Relaxed structures from a DFT study of one Ti atom on free-standing graphene with a six-atom hole (one ring) whose 6 rim atoms each carry one H

They can include metastable forms and reference structures, such as a clean host or a free molecule. Learned potentials proposed many of the starting structures, and made any amorphous part.

A slab (C66H6Ti), relaxed in r2SCAN+rVV10:
73
Lattice="14.7285 0 0 -7.3642 12.7552 0 0 0 14" pbc="T T F"
C 7.363 9.866 6.033
H 7.363 10.941 5.998
C 6.142 0.705 6.142
C 8.584 0.705 6.142
C 7.363 1.414 6.143
C 7.363 2.837 6.142
C 6.143 3.547 6.145
C 8.582 3.547 6.145
C 6.142 4.96 6.134
C 8.584 4.96 6.134
C 4.915 5.674 6.136
C 7.363 5.667 6.12
C 9.811 5.674 6.137
C -2.463 7.083 6.146
C 2.46 7.083 6.146
C 4.909 7.083 6.112
C 7.363 7.086 6.095
C 9.817 7.083 6.112
C -3.683 7.789 6.117
C 3.68 7.789 6.117
C 6.137 7.791 6.087
C 8.588 7.791 6.087
C -3.677 9.209 6.102
C -1.223 9.208 6.134
C 1.221 9.208 6.134
C 3.674 9.209 6.102
C 6.146 9.204 6.059
C 8.58 9.204 6.058
C -4.896 9.924 6.073
C -2.454 9.919 6.117
C -0.001 9.918 6.136
C 2.452 9.918 6.117
C 4.893 9.924 6.074
C -4.858 11.309 6.08
C -2.448 11.332 6.122
C -0.001 11.338 6.135
C 2.445 11.332 6.123
C 4.856 11.309 6.081
H -5.789 11.85 6.056
H 5.786 11.849 6.059
C -3.676 12.031 6.117
C -1.222 12.045 6.135
C 1.219 12.045 6.136
C 3.673 12.031 6.118
C 3.689 0.719 6.157
C 11.037 0.718 6.158
H 1.571 0.912 6.2
H 13.155 0.912 6.198
C 2.508 1.44 6.206
C 4.917 1.418 6.156
C 9.808 1.418 6.157
C 12.218 1.44 6.205
C 2.483 2.827 6.235
C 4.916 2.835 6.163
C 9.81 2.834 6.164
C 12.243 2.827 6.236
C 3.699 3.546 6.189
C 11.026 3.546 6.19
C -1.246 4.95 6.201
C 1.243 4.95 6.199
C 3.694 4.967 6.166
C 11.032 4.966 6.167
C -2.476 5.672 6.173
C -0.001 5.679 6.229
C 2.473 5.673 6.171
C -0.001 7.098 6.185
C -1.226 7.799 6.152
C 1.223 7.799 6.152
C -1.242 3.536 6.271
C 1.24 3.536 6.27
C -0.001 2.849 6.477
H -0.001 1.779 6.568
Ti 0.001 4.336 8.002

A slab (C66H6Ti), relaxed in r2SCAN+rVV10:
73
Lattice="14.7285 0 0 -7.3642 12.7552 0 0 0 14" pbc="T T F"
H 1.633 0.858 5.876
H -0.073 1.845 5.866
C 2.447 2.821 6.293
C 1.219 3.531 6.289
C 2.432 1.387 6.383
C -0.017 2.801 6.374
C 3.669 0.676 6.519
C 4.889 2.809 6.547
C -1.251 3.516 6.508
C 3.678 3.525 6.457
C 1.212 4.949 6.452
C 3.671 4.938 6.511
C -0.014 5.639 6.54
C 2.44 5.649 6.509
C 6.117 0.67 6.636
H 13.147 0.889 6.634
C 4.883 1.376 6.573
C 12.207 1.415 6.631
C 12.239 2.809 6.582
C 6.113 3.513 6.613
C 11.014 3.52 6.629
C -1.252 4.918 6.564
C 6.117 4.929 6.625
C 11.02 4.934 6.643
C -2.48 5.634 6.63
C 4.892 5.642 6.599
C -0.016 7.052 6.607
C 2.438 7.059 6.597
C -1.244 7.762 6.647
C 1.208 7.764 6.621
C -4.88 11.28 6.643
C -2.46 11.3 6.636
C -3.688 12.005 6.592
C -1.239 12.012 6.648
C 8.566 0.678 6.679
C 11.029 0.694 6.685
C 7.341 1.382 6.658
C 9.791 1.392 6.675
C 7.342 2.805 6.651
C 9.793 2.805 6.659
C 8.561 3.513 6.663
C 8.565 4.931 6.668
C 7.343 5.635 6.667
C 9.794 5.642 6.67
C -2.475 7.05 6.654
C 4.888 7.054 6.656
C 7.344 7.053 6.697
C 9.799 7.051 6.687
C -3.697 7.759 6.679
C 3.663 7.762 6.655
C 6.117 7.758 6.706
C 8.571 7.757 6.709
C -3.692 9.177 6.678
C -1.24 9.172 6.663
C 1.207 9.177 6.665
C 3.659 9.178 6.704
C 8.561 9.173 6.732
C -4.916 9.899 6.691
C -2.469 9.885 6.662
C -0.015 9.884 6.667
C 2.435 9.888 6.694
C -0.013 11.304 6.671
C 2.431 11.302 6.706
H -5.805 11.832 6.65
C 1.205 12.013 6.686
C 3.662 12.002 6.727
C 6.126 9.172 6.753
C 7.346 9.832 6.772
C 4.878 9.892 6.752
H 7.348 10.909 6.804
C 4.84 11.279 6.769
H 5.771 11.819 6.803
Ti 1.296 2.257 8.134

A slab (C66H6Ti), relaxed in r2SCAN+rVV10:
73
Lattice="14.7285 0 0 -7.3642 12.7552 0 0 0 14" pbc="T T F"
H 1.566 0.983 5.872
H -5.798 11.772 5.87
C 3.675 0.709 6.277
C -3.688 12.046 6.276
C 2.426 1.414 6.372
C 4.901 1.424 6.436
C -4.936 11.339 6.364
C -2.463 11.331 6.437
C 6.122 0.71 6.487
C 2.43 2.841 6.499
C 4.887 2.83 6.525
C -3.72 9.213 6.55
C -4.933 9.915 6.495
C -2.477 9.925 6.527
C -1.241 12.045 6.488
C 8.564 0.707 6.624
C 7.342 1.417 6.571
H -0.01 1.815 6.627
C 7.338 2.834 6.597
C -0.025 2.892 6.619
C 3.643 3.542 6.55
C 6.11 3.539 6.587
C 8.562 3.543 6.638
C 1.199 3.561 6.57
C 1.202 4.976 6.613
C 3.649 4.963 6.612
C 6.111 4.956 6.624
C 8.563 4.953 6.641
C -0.027 5.677 6.639
C 2.43 5.678 6.624
C 4.879 5.668 6.632
C 7.334 5.658 6.637
C 9.794 5.662 6.645
C -2.486 7.087 6.634
C -0.03 7.097 6.641
C 2.43 7.094 6.647
C 7.337 7.079 6.634
C 9.794 7.077 6.621
C -3.714 7.792 6.612
C -1.253 7.799 6.628
C 1.2 7.803 6.644
C 6.112 7.785 6.648
C 8.567 7.779 6.608
C -1.253 9.217 6.59
C 1.198 9.213 6.64
C 8.563 9.194 6.565
C -0.026 9.922 6.6
C 7.341 9.863 6.615
H 7.356 10.941 6.627
C -0.022 11.339 6.573
C 1.2 12.049 6.625
C 11.017 0.72 6.715
C 9.789 1.419 6.671
C 12.2 1.448 6.734
C 9.791 2.834 6.665
C 12.235 2.829 6.699
C 11.014 3.545 6.678
C -1.238 3.551 6.664
C -1.252 4.971 6.653
C 11.016 4.962 6.66
C -2.483 5.676 6.655
C 4.881 7.08 6.652
C 3.653 7.794 6.66
C 3.651 9.211 6.677
C 6.126 9.204 6.66
C 2.428 9.922 6.665
C 4.872 9.927 6.696
C 2.425 11.337 6.672
C 4.837 11.308 6.729
C 3.653 12.036 6.714
H 13.133 0.911 6.765
H 5.77 11.845 6.754
Ti 2.634 0 8.13

A slab (C66H6Ti), relaxed in r2SCAN+rVV10:
73
Lattice="14.7285 0 0 -7.3642 12.7552 0 0 0 14" pbc="T T F"
H 7.437 10.892 5.868
H 5.733 11.877 5.87
C 6.146 9.205 6.286
C 4.918 9.915 6.287
C 6.152 7.787 6.447
C 3.686 9.211 6.448
C 7.381 9.935 6.374
C 4.932 11.349 6.376
C 4.925 7.087 6.501
C 7.378 7.096 6.537
C 3.694 7.798 6.501
C 8.615 9.22 6.508
C 2.475 9.927 6.537
C 3.696 12.06 6.51
C 8.603 0.724 6.638
C 11.052 0.731 6.582
H 13.169 0.904 6.64
C 9.824 1.436 6.625
C 12.244 1.456 6.631
C 3.701 4.974 6.639
C 6.156 4.972 6.612
C 8.608 4.974 6.64
C 2.476 5.681 6.64
C 4.926 5.677 6.586
C 7.38 5.684 6.601
C 9.839 5.686 6.648
C 2.472 7.094 6.586
C 9.844 7.102 6.626
C -3.656 7.801 6.637
C 1.247 7.806 6.612
C 8.616 7.818 6.562
C -3.65 9.215 6.624
C 1.251 9.222 6.601
C -4.875 9.926 6.579
C 0.022 9.931 6.64
C -4.842 11.32 6.627
C 0.023 11.353 6.647
C 2.481 11.36 6.563
H -5.783 11.846 6.634
C 1.247 12.065 6.626
C 3.702 0.734 6.712
C 6.159 0.723 6.675
C 4.933 1.433 6.693
C 7.377 1.432 6.661
C 2.524 1.456 6.747
C 2.486 2.844 6.73
C 4.929 2.848 6.68
C 12.28 2.837 6.677
C 0.018 2.903 6.748
C 7.379 2.852 6.658
C 9.833 2.851 6.652
C -1.197 3.563 6.714
C 1.238 3.564 6.731
C 3.706 3.558 6.687
C 6.158 3.558 6.654
C 8.604 3.564 6.654
C 11.056 3.559 6.666
C -1.207 4.978 6.693
C 1.247 4.977 6.687
C 11.061 4.977 6.669
C -2.435 5.685 6.675
C 0.02 5.682 6.681
C -2.43 7.094 6.661
C 0.021 7.101 6.654
C -1.201 7.805 6.658
C -1.197 9.222 6.653
C -2.429 9.93 6.651
C -2.427 11.344 6.665
C -3.665 12.042 6.675
C -1.202 12.057 6.669
H 1.593 0.917 6.777
H 0.016 1.827 6.778
Ti 6.063 10.479 8.132

A slab (C66H6Ti), relaxed in r2SCAN+rVV10:
73
Lattice="14.7285 0 0 -7.3642 12.7552 0 0 0 14" pbc="T T F"
Ti -4.727 12.742 5.87
H 13.137 0.9 7.223
H 5.774 11.833 7.228
C 11.021 0.708 7.277
C 9.793 1.407 7.324
C 12.204 1.436 7.258
C 9.796 2.822 7.333
C 12.24 2.817 7.297
C -1.234 3.539 7.334
C 11.018 3.534 7.321
C 11.02 4.95 7.341
C -1.248 4.959 7.347
C -2.479 5.664 7.346
C 4.885 7.068 7.348
C 3.657 7.782 7.342
C 3.655 9.199 7.322
C 6.13 9.193 7.338
C 2.432 9.91 7.334
C 4.877 9.915 7.3
C 2.429 11.325 7.325
C 4.841 11.296 7.261
C 3.657 12.024 7.278
C 8.568 0.695 7.373
C 7.346 1.405 7.427
H -0.006 1.803 7.371
C 7.342 2.822 7.402
C -0.021 2.88 7.38
C 1.203 3.55 7.431
C 6.114 3.527 7.413
C 8.566 3.531 7.362
C 6.115 4.944 7.377
C 8.567 4.941 7.36
C 1.207 4.964 7.39
C 3.654 4.952 7.391
C 7.338 5.646 7.365
C -0.023 5.665 7.363
C 2.435 5.667 7.38
C 4.883 5.657 7.37
C 9.798 5.65 7.357
C -2.481 7.075 7.368
C -0.026 7.086 7.362
C 2.434 7.082 7.356
C 7.341 7.067 7.367
C 9.799 7.065 7.381
C -3.71 7.78 7.391
C -1.249 7.788 7.375
C 1.204 7.791 7.359
C 6.117 7.773 7.351
C 8.571 7.767 7.394
C -1.249 9.205 7.411
C 1.203 9.201 7.361
C 8.567 9.182 7.437
C -0.021 9.91 7.401
C 7.345 9.852 7.386
H 7.359 10.929 7.377
C -0.018 11.327 7.426
C 1.205 12.037 7.372
C 6.127 0.698 7.512
C 2.434 2.83 7.501
C 4.891 2.818 7.475
C 3.648 3.531 7.451
C -3.716 9.201 7.453
C -4.929 9.902 7.507
C -2.472 9.914 7.475
C -1.237 12.033 7.511
C 2.431 1.403 7.627
C 4.905 1.412 7.563
C -4.931 11.327 7.637
C -2.459 11.319 7.563
C 3.68 0.697 7.723
C -3.684 12.035 7.725
H 1.57 0.971 8.124
H -5.793 11.76 8.13
